Relaxed surfaces of Co2Ga4O9 (P-3c1)

Miller indices refer to the conventional cell with roughly a = 4.9 Å, c = 13.3 Å. A slab's termination, or an adsorbate's site, needn't be the most stable one. Unless it was free, the lattice is the bulk crystal's, which may come from another functional.

A (10-10) slab (12 Co, 24 Ga and 54 O atoms), relaxed in r2SCAN+U:
90
Lattice="4.9228 0 0 0 13.2521 0 0 0 25.6792" pbc="T T F"
O 3.753 1.197 7.022
O 3.394 5.427 7.019
O 1.169 7.823 7.022
O 1.529 12.053 7.019
O 1.721 3.17 7.232
O 3.201 9.796 7.232
Co 4.761 6.414 7.313
Co 0.161 13.04 7.313
Ga 0.078 2.513 7.408
Ga 4.845 9.139 7.408
Ga 2.588 1.794 8.449
Ga 2.454 4.662 8.426
Ga 2.335 8.42 8.449
Ga 2.469 11.288 8.426
O 0.84 1 8.51
O 4.083 7.626 8.51
O 3.937 3.312 8.662
O 0.761 5.607 8.677
O 0.985 9.938 8.662
O 4.162 12.233 8.677
O 1.682 3.347 9.84
O 3.241 9.973 9.84
Co 0.025 0.123 10.026
O 3.421 5.537 10.025
Co 4.898 6.749 10.026
O 1.502 12.163 10.025
O 3.254 1.081 10.123
Ga 4.913 4.146 10.062
O 1.669 7.707 10.123
Ga 0.01 10.772 10.062
O 0.766 5.571 11.297
O 4.157 12.197 11.297
O 0.975 1.064 11.378
Ga 2.436 2.54 11.373
Co 2.457 6.491 11.412
O 3.948 7.69 11.378
Ga 2.486 9.167 11.373
Co 2.466 13.117 11.412
O 4.163 3.304 11.572
O 0.76 9.93 11.572
O 3.168 1.067 12.727
O 1.755 7.693 12.727
Ga 4.905 1.87 12.813
O 1.469 3.313 12.84
Ga 0.018 8.496 12.813
O 3.454 9.939 12.84
Ga 4.905 4.756 12.866
Ga 0.018 11.383 12.866
O 3.168 5.559 12.952
O 1.755 12.185 12.952
O 4.163 3.322 14.107
O 0.76 9.948 14.107
Co 2.457 0.135 14.267
Ga 2.436 4.086 14.306
O 0.975 5.562 14.301
Co 2.466 6.761 14.267
Ga 2.486 10.712 14.306
O 3.948 12.188 14.301
O 0.766 1.055 14.383
O 4.157 7.681 14.383
Ga 4.913 2.48 15.618
O 3.254 5.545 15.556
Ga 0.01 9.107 15.618
O 1.669 12.171 15.556
O 3.421 1.09 15.654
Co 0.025 6.503 15.653
O 1.502 7.716 15.654
Co 4.898 13.129 15.653
O 1.682 3.279 15.84
O 3.241 9.906 15.84
O 0.761 1.019 17.003
O 3.937 3.314 17.017
O 4.162 7.646 17.003
O 0.985 9.94 17.017
Ga 2.588 4.832 17.23
O 0.84 5.626 17.169
Ga 2.335 11.458 17.23
O 4.083 12.252 17.169
Ga 2.454 1.964 17.253
Ga 2.469 8.59 17.253
Ga 0.078 4.113 18.271
Ga 4.845 10.739 18.271
Co 4.761 0.212 18.366
O 1.721 3.456 18.447
Co 0.161 6.838 18.366
O 3.201 10.082 18.447
O 3.394 1.199 18.66
O 3.753 5.429 18.658
O 1.529 7.825 18.66
O 1.169 12.055 18.658

A (10-13) slab (16 Co, 32 Ga and 72 O atoms), relaxed in r2SCAN+U:
120
Lattice="4.9228 0 0 2.4614 18.4173 0 0 0 26.9627" pbc="T T F"
O 3.542 1.484 6.788
O 4.319 16.884 7.408
Ga 2.557 0.341 7.699
Co 4.801 2.337 7.803
O 1.534 10.828 7.804
O 5.531 13.483 7.873
O 3.68 7.388 7.989
Ga 4.988 15.268 8.131
O 0.78 0.746 8.191
O 6.802 15.647 8.328
Ga 2.709 17.28 8.316
O 1.15 3.515 8.546
Co 4.987 11.53 8.517
O 4.151 9.95 8.605
Ga 2.233 13.668 8.732
O 0.931 6.42 8.972
Ga 4.939 8.229 9.016
O 3.254 12.251 9.248
O 5.974 18.182 9.196
Ga 2.659 6.812 9.322
Co 2.48 10.463 9.301
O 4.015 2.343 9.436
Ga 5.122 4.872 9.502
O 1.756 8.76 9.709
O 3.945 14.917 9.652
O 3.31 4.986 9.84
Co 4.906 0.799 10.015
Ga 2.411 3.222 10.017
O 3.278 17.469 10.149
O 5.879 11.383 10.178
O 6.644 14.023 10.588
O 1.673 1.449 10.707
O 3.981 7.746 10.731
Ga 2.496 15.851 10.781
Co 4.943 18.108 10.867
O 1.041 4.258 11.121
O 3.194 10.394 11.153
Ga 2.479 12.25 11.201
Ga 4.911 14.415 11.243
O 5.667 16.383 11.278
Co 2.472 8.609 11.502
O 3.957 0.592 11.616
O 1.68 6.907 11.635
Ga 4.931 10.789 11.727
O 4.169 12.817 11.844
O 3.23 3.342 11.982
Ga 2.432 5.299 12.192
O 5.729 9.207 12.33
O 3.455 15.443 12.3
Co 4.934 7.469 12.367
Ga 2.464 1.744 12.607
O 4.215 18.092 12.599
Ga 4.928 3.834 12.687
O 4.204 5.725 12.752
O 6.407 11.908 12.784
Co 4.936 16.37 13.057
Ga 4.936 0.242 13.243
O 0.732 2.137 13.245
O 3.431 8.359 13.19
O 5.703 14.61 13.167
O 4.191 11.012 13.718
Ga 4.91 12.907 13.72
O 1.492 4.79 13.773
O 6.604 16.957 13.796
Co 2.448 15.197 13.906
O 3.439 1.241 14.178
O 5.642 7.424 14.211
Ga 4.918 9.315 14.276
Ga 2.459 11.406 14.355
O 3.169 13.475 14.364
O 4.117 3.942 14.633
Co 4.912 5.681 14.596
O 3.929 16.124 14.663
Ga 2.491 7.851 14.771
O 1.692 9.808 14.98
O 0.754 0.333 15.118
Ga 4.915 2.361 15.236
O 3.243 6.242 15.327
O 5.889 12.558 15.347
Co 2.451 4.54 15.46
O 6.64 15.184 15.684
Ga 2.474 17.152 15.72
Ga 2.444 0.9 15.762
O 1.729 2.756 15.81
O 3.882 8.892 15.842
Co 2.441 13.459 16.096
O 0.942 5.404 16.232
Ga 4.888 15.716 16.182
O 3.249 11.7 16.256
O 5.663 17.544 16.375
O 3.967 1.766 16.784
O 4.106 14.098 16.814
Ga 2.511 9.928 16.946
Co 4.94 12.351 16.948
O 1.613 8.164 17.123
O 3.167 4.389 17.254
O 3.44 16.65 17.31
Ga 4.724 8.277 17.461
O 5.83 10.806 17.526
Ga 2.264 6.338 17.641
O 1.669 0.898 17.714
Co 2.443 2.686 17.662
O 6.333 13.385 17.766
Ga 4.907 4.921 17.947
O 3.992 6.73 17.99
Ga 5.151 17.899 18.231
Co 4.859 1.62 18.446
O 0.772 3.199 18.358
O 3.773 9.634 18.417
Ga 4.675 14.287 18.647
O 5.505 15.92 18.635
O 4.143 12.403 18.772
Ga 2.396 16.299 18.831
O 1.243 5.761 18.974
O 6.777 18.084 19.09
O 3.389 2.322 19.158
Co 5.045 10.813 19.16
Ga 2.366 12.809 19.264
O 3.066 14.683 19.555
O 6.304 11.666 20.175

A (02-21) slab (20 Co, 40 Ga and 90 O atoms), relaxed in r2SCAN+U:
150
Lattice="4.9228 0 0 -2.4614 26.8449 0 0 0 23.9882" pbc="T T F"
O 4.174 3.095 6.922
O 1.283 1.078 6.951
O 3.919 9.984 7.109
O -0.643 20.973 7.11
Ga 2.531 2.439 7.19
O 1.819 12.035 7.186
O 1.253 18.9 7.172
O -1.127 16.484 7.273
Co 2.643 20.137 7.29
O 1.461 25.484 7.272
Co 0.109 26.524 7.442
O 1.683 7.722 7.465
Ga 0.161 11.441 7.5
Ga 2.369 17.463 7.646
Ga 0.138 8.542 7.726
Ga -0.173 4.661 8.14
O 3.148 5.548 8.056
Ga -0.123 22.493 8.141
O -1.724 23.35 8.095
O 1.405 3.469 8.214
Ga 0.114 1.832 8.278
O 0.706 14.365 8.308
O 1.571 21.122 8.338
O 3.287 1.042 8.438
Ga 2.672 10.691 8.446
Co 2.347 13.45 8.386
O -1.022 12.342 8.55
O -1.575 19.027 8.531
Co 0.115 19.941 8.521
O 0.899 10.106 8.718
Ga -0.205 16.004 8.803
Ga 2.41 24.957 8.765
O -0.787 25.892 8.921
Co 2.383 6.974 9.07
O 4.065 7.945 9.181
O 1.504 16.85 9.162
O 0.883 5.794 9.315
O 0.943 23.542 9.264
O 4.083 3.461 9.512
O 3.33 14.616 9.482
Ga 2.422 4.443 9.553
O -0.689 21.294 9.637
Ga 2.493 22.246 9.642
O 1.596 12.547 9.778
Co -0.041 13.505 9.794
O 0.819 1.335 9.997
Co 2.487 0.348 10.081
O 3.249 10.325 10.231
O 0.747 19.243 10.195
O 1.499 25.968 10.243
O -1.068 17.034 10.332
Ga 2.46 18.451 10.269
O 1.455 8.095 10.392
Ga 0.044 9.546 10.362
O 3.191 5.988 10.61
Co -0.045 6.907 10.586
Ga 0.002 24.586 10.553
Ga 2.348 15.619 10.746
O -1.709 23.779 10.654
O 0.642 14.837 10.91
Ga -0.006 2.894 11.092
O 1.675 3.782 11.174
O 3.445 1.466 11.288
Co 0.016 20.639 11.286
O 1.674 21.615 11.255
Ga 2.454 11.937 11.368
O -0.749 12.753 11.426
Co 0.022 0.287 11.46
O -1.484 19.479 11.515
O -0.741 26.198 11.518
O 1.023 10.536 11.603
Ga -0.037 17.957 11.648
Ga 2.478 9.046 11.73
O 1.71 17.235 11.746
O -0.701 8.27 11.763
O 0.701 6.168 12.226
O 0.751 24.048 12.242
Ga 2.445 5.392 12.258
Ga 2.499 23.326 12.34
O 3.899 3.902 12.385
Co -0.022 14.151 12.528
O 3.202 15.085 12.47
O -0.977 21.804 12.473
O 0.749 1.685 12.562
Ga 2.469 2.501 12.62
O 1.478 12.972 12.7
O 0.787 19.668 12.733
Co 2.446 20.644 12.702
O 3.248 10.656 12.814
Ga 0.006 11.544 12.896
O 1.819 26.446 13.078
Ga 0.114 25.664 13.242
O -0.753 17.504 13.334
Co 0.045 7.531 13.402
O 1.732 8.45 13.378
Ga 2.46 16.697 13.435
Ga -0.044 4.892 13.627
O 3.468 6.343 13.596
O 0.962 15.315 13.745
Ga 0.001 22.832 13.719
O -1.394 24.249 13.656
O 1.674 4.113 13.757
O 1.715 22.04 13.793
Co 2.436 14.091 13.907
O -0.819 13.103 13.991
Co 0.041 0.933 14.194
O 3.327 1.891 14.21
Ga -0.032 19.037 14.346
Ga 2.501 9.995 14.435
O -1.772 19.989 14.351
O 0.839 10.977 14.476
O -0.868 26.666 14.507
O 4.039 8.644 14.673
O 1.518 17.741 14.724
O 0.857 6.493 14.807
O 0.958 24.433 14.826
Co 2.539 7.464 14.918
O 3.248 15.391 15.067
Ga 0.052 16.326 15.223
Ga -2.257 25.279 15.185
O 4.024 4.332 15.27
O 1.022 2.096 15.439
Ga 2.25 3.747 15.543
O 1.636 13.396 15.55
Co 2.347 21.342 15.467
O -0.886 22.256 15.457
Co 2.576 0.988 15.602
O 4.216 0.073 15.68
Ga -0.114 12.606 15.71
O 0.891 20.161 15.65
Ga 0.173 9.777 15.848
O 3.518 10.969 15.775
Ga 2.584 18.79 15.847
O 1.775 8.89 15.933
O -0.737 17.933 15.893
Ga -0.138 5.896 16.262
Ga 0.093 23.82 16.342
Ga -0.161 2.997 16.489
O 3.24 6.716 16.524
Co 2.352 14.759 16.546
O 1 15.799 16.717
Co -0.181 21.146 16.698
O -1.335 24.799 16.715
O 3.104 2.403 16.802
Ga 2.392 11.999 16.799
O 1.208 22.383 16.816
O 1.004 4.454 16.879
O -1.819 20.31 16.878
O 3.64 13.36 17.037
O 0.749 11.343 17.066
